Relaxed structures from a DFT study of these cases:
- Cl in place of one Si atom in the top plane of the Si-terminated ZrSi2(021) surface; axes c < a < b
- Cl in place of one Si atom 0.4 Å below the Si-terminated ZrSi2(021) surface; axes c < a < b
- Cl in place of one Si atom 5.3 Å below the Si-terminated ZrSi2(021) surface; axes c < a < b
- Cl in place of one Si atom 5.6 Å below the Si-terminated ZrSi2(021) surface; axes c < a < b

They can include metastable forms, forms that only their symmetry keeps from distorting, and reference structures, such as a clean host or a free molecule. Many lattices were held, and may come from another functional. Learned potentials proposed many of the starting structures, and made any amorphous part.

A slab (1 Cl, 31 Si and 16 Zr atoms), relaxed in rev-vdW-DF2 with the first 16 atoms held:
48
Lattice="8.4584 0 0 -1.6152 7.2137 0 0 0 25.7" pbc="T T F"
Si 7.926 1.775 5.5
Si 7.119 5.381 5.5
Si 4.59 1.028 5.852
Si 3.782 4.634 5.852
Zr 1.922 0.43 6.544
Zr 1.115 4.037 6.544
Zr 6.049 3.248 6.8
Zr 5.241 6.855 6.8
Si 3.381 2.651 7.493
Si 2.574 6.258 7.493
Si 0.045 1.904 7.844
Si -0.763 5.511 7.844
Si 6.331 1.417 8.789
Si 5.524 5.024 8.789
Si 2.995 0.67 9.141
Si 2.187 4.277 9.141
Zr 0.326 0.073 9.842
Zr -0.48 3.681 9.844
Zr 4.462 2.892 10.138
Zr 3.654 6.502 10.138
Si 1.798 2.298 10.802
Si 0.991 5.905 10.801
Si 6.894 1.546 11.131
Si 6.078 5.149 11.133
Si 4.749 1.065 12.117
Si 3.916 4.665 12.117
Si 1.397 0.315 12.463
Si 0.596 3.924 12.456
Zr 6.388 3.326 13.115
Zr 5.571 6.933 13.112
Zr 2.873 2.522 13.436
Zr 2.055 6.163 13.437
Si 0.205 1.939 14.096
Si -0.606 5.552 14.094
Si 4.55 4.805 14.445
Si 5.354 1.206 14.471
Si 2.383 4.319 15.4
Si 3.302 0.744 15.573
Si 6.609 7.179 15.743
Si 7.447 3.549 15.807
Zr 4.757 3.005 16.4
Zr 3.964 6.529 16.398
Zr 1.265 2.145 16.737
Zr 0.456 5.82 16.73
Si 6.302 5.194 17.231
Si 7.057 1.583 17.268
Si 2.637 4.375 17.734
Cl 1.813 0.406 18.607

A slab (1 Cl, 31 Si and 16 Zr atoms), relaxed in rev-vdW-DF2 with the first 16 atoms held:
48
Lattice="8.4584 0 0 -1.6152 7.2137 0 0 0 25.7" pbc="T T F"
Si 7.926 1.775 5.5
Si 7.119 5.381 5.5
Si 4.59 1.028 5.852
Si 3.782 4.634 5.852
Zr 1.922 0.43 6.544
Zr 1.115 4.037 6.544
Zr 6.049 3.248 6.8
Zr 5.241 6.855 6.8
Si 3.381 2.651 7.493
Si 2.574 6.258 7.493
Si 0.045 1.904 7.844
Si -0.763 5.511 7.844
Si 6.331 1.417 8.789
Si 5.524 5.024 8.789
Si 2.995 0.67 9.141
Si 2.187 4.277 9.141
Zr 0.322 0.073 9.846
Zr -0.487 3.68 9.848
Zr 4.456 2.897 10.145
Zr 3.656 6.496 10.143
Si 1.791 2.297 10.803
Si 0.985 5.906 10.8
Si 6.89 1.544 11.132
Si 6.076 5.15 11.135
Si 4.747 1.065 12.125
Si 3.936 4.67 12.136
Si 1.399 0.32 12.43
Si 0.593 3.917 12.43
Zr 6.371 3.321 13.114
Zr 5.566 6.931 13.114
Zr 2.855 2.532 13.432
Zr 2.068 6.151 13.41
Si 0.152 1.931 14.132
Si -0.598 5.549 14.078
Si 5.337 1.197 14.484
Si 4.556 4.811 14.514
Si 3.186 0.72 15.421
Si 2.368 4.317 15.4
Si 7.464 3.684 15.677
Si 6.716 7.071 15.667
Zr 4.753 2.962 16.493
Zr 3.928 6.562 16.507
Zr 1.257 2.186 16.638
Zr 0.501 5.787 16.677
Si 6.352 5.219 17.311
Si 2.659 4.356 17.722
Si 3.396 0.79 17.762
Cl 6.721 1.504 17.771

A slab (1 Cl, 31 Si and 16 Zr atoms), relaxed in rev-vdW-DF2 with the first 16 atoms held:
48
Lattice="8.4584 0 0 -1.6152 7.2137 0 0 0 25.7" pbc="T T F"
Si 7.926 1.775 5.5
Si 7.119 5.381 5.5
Si 4.59 1.028 5.852
Si 3.782 4.634 5.852
Zr 1.922 0.43 6.544
Zr 1.115 4.037 6.544
Zr 6.049 3.248 6.8
Zr 5.241 6.855 6.8
Si 3.381 2.651 7.493
Si 2.574 6.258 7.493
Si 0.045 1.904 7.844
Si -0.763 5.511 7.844
Si 6.331 1.417 8.789
Si 5.524 5.024 8.789
Si 2.995 0.67 9.141
Si 2.187 4.277 9.141
Zr 0.323 0.072 9.842
Zr -0.486 3.68 9.843
Zr 4.46 2.89 10.141
Zr 3.651 6.502 10.141
Si 1.788 2.295 10.814
Si 0.981 5.905 10.81
Si 6.899 1.546 11.131
Si 6.082 5.152 11.132
Si 4.769 1.067 12.146
Si 3.933 4.672 12.12
Si 1.397 0.315 12.448
Si 0.59 3.919 12.445
Zr 6.389 3.324 13.11
Zr 5.583 6.937 13.105
Zr 2.871 2.53 13.41
Zr 2.056 6.149 13.424
Si -0.633 5.536 14.149
Si 0.183 1.937 14.16
Si 5.412 1.218 14.529
Si 4.553 4.809 14.458
Si 3.208 0.743 15.423
Si 2.371 4.293 15.4
Si 6.641 7.145 15.733
Si 7.421 3.568 15.77
Zr 4.682 3.011 16.424
Zr 3.92 6.499 16.406
Zr 0.508 5.807 16.688
Zr 1.218 2.144 16.863
Si 6.342 5.216 17.29
Si 2.622 4.381 17.722
Si 3.567 0.784 17.75
Cl 0.005 1.819 18.902

A slab (1 Cl, 31 Si and 16 Zr atoms), relaxed in rev-vdW-DF2 with the first 16 atoms held:
48
Lattice="8.4584 0 0 -1.6152 7.2137 0 0 0 25.7" pbc="T T F"
Si 7.926 1.775 5.5
Si 7.119 5.381 5.5
Si 4.59 1.028 5.852
Si 3.782 4.634 5.852
Zr 1.922 0.43 6.544
Zr 1.115 4.037 6.544
Zr 6.049 3.248 6.8
Zr 5.241 6.855 6.8
Si 3.381 2.651 7.493
Si 2.574 6.258 7.493
Si 0.045 1.904 7.844
Si -0.763 5.511 7.844
Si 6.331 1.417 8.789
Si 5.524 5.024 8.789
Si 2.995 0.67 9.141
Si 2.187 4.277 9.141
Zr -0.513 3.675 9.842
Zr 0.345 0.075 9.862
Zr 4.464 2.891 10.159
Zr 3.653 6.503 10.152
Si 1.813 2.43 10.689
Si 1.059 5.791 10.692
Si 6.87 1.529 11.144
Si 6.053 5.154 11.144
Si 4.74 1.047 12.175
Si 3.917 4.681 12.171
Cl 1.353 0.308 12.543
Si 0.529 3.908 12.459
Zr 6.308 3.308 13.13
Zr 5.543 6.921 13.166
Zr 2.792 2.543 13.426
Zr 1.977 6.105 13.432
Si 0.034 2.097 14.271
Si -0.692 5.334 14.271
Si 5.353 1.201 14.539
Si 4.534 4.805 14.536
Si 3.168 0.71 15.435
Si 2.339 4.313 15.414
Si 6.562 7.152 15.816
Si 7.318 3.536 15.971
Zr 4.628 2.935 16.487
Zr 3.835 6.542 16.48
Zr 1.234 2.156 16.699
Zr 0.422 5.783 16.702
Si 7.076 1.508 17.398
Si 6.241 5.251 17.405
Si 3.387 0.756 17.778
Si 2.565 4.365 17.755

A slab (1 Cl, 31 Si and 16 Zr atoms), relaxed in rev-vdW-DF2 with the first 16 atoms held:
48
Lattice="8.4584 0 0 -1.6152 7.2137 0 0 0 25.7" pbc="T T F"
Si 7.926 1.775 5.5
Si 7.119 5.381 5.5
Si 4.59 1.028 5.852
Si 3.782 4.634 5.852
Zr 1.922 0.43 6.544
Zr 1.115 4.037 6.544
Zr 6.049 3.248 6.8
Zr 5.241 6.855 6.8
Si 3.381 2.651 7.493
Si 2.574 6.258 7.493
Si 0.045 1.904 7.844
Si -0.763 5.511 7.844
Si 6.331 1.417 8.789
Si 5.524 5.024 8.789
Si 2.995 0.67 9.141
Si 2.187 4.277 9.141
Zr 0.323 0.065 9.817
Zr -0.478 3.69 9.819
Zr 4.449 2.872 10.151
Zr 3.628 6.51 10.153
Si 1.767 2.304 10.773
Si 0.957 5.885 10.779
Si 7.054 1.587 11.143
Si 6.085 5.151 11.133
Cl 4.482 0.995 12.119
Si 3.946 4.671 12.155
Si 1.331 0.298 12.45
Si 0.559 3.913 12.458
Zr 6.388 3.328 13.131
Zr 5.58 6.936 13.122
Zr 2.814 2.536 13.402
Zr 2.005 6.12 13.406
Si 0.209 1.952 14.091
Si -0.635 5.535 14.069
Si 4.591 4.822 14.535
Si 5.765 1.298 14.823
Si 3.369 0.758 15.402
Si 2.415 4.327 15.415
Si 7.425 3.574 15.832
Si 6.629 7.155 15.823
Zr 4.697 2.994 16.542
Zr 3.908 6.525 16.542
Zr 1.292 2.164 16.616
Zr 0.484 5.805 16.62
Si 7.123 1.584 17.326
Si 6.358 5.209 17.363
Si 3.399 0.766 17.753
Si 2.573 4.367 17.763
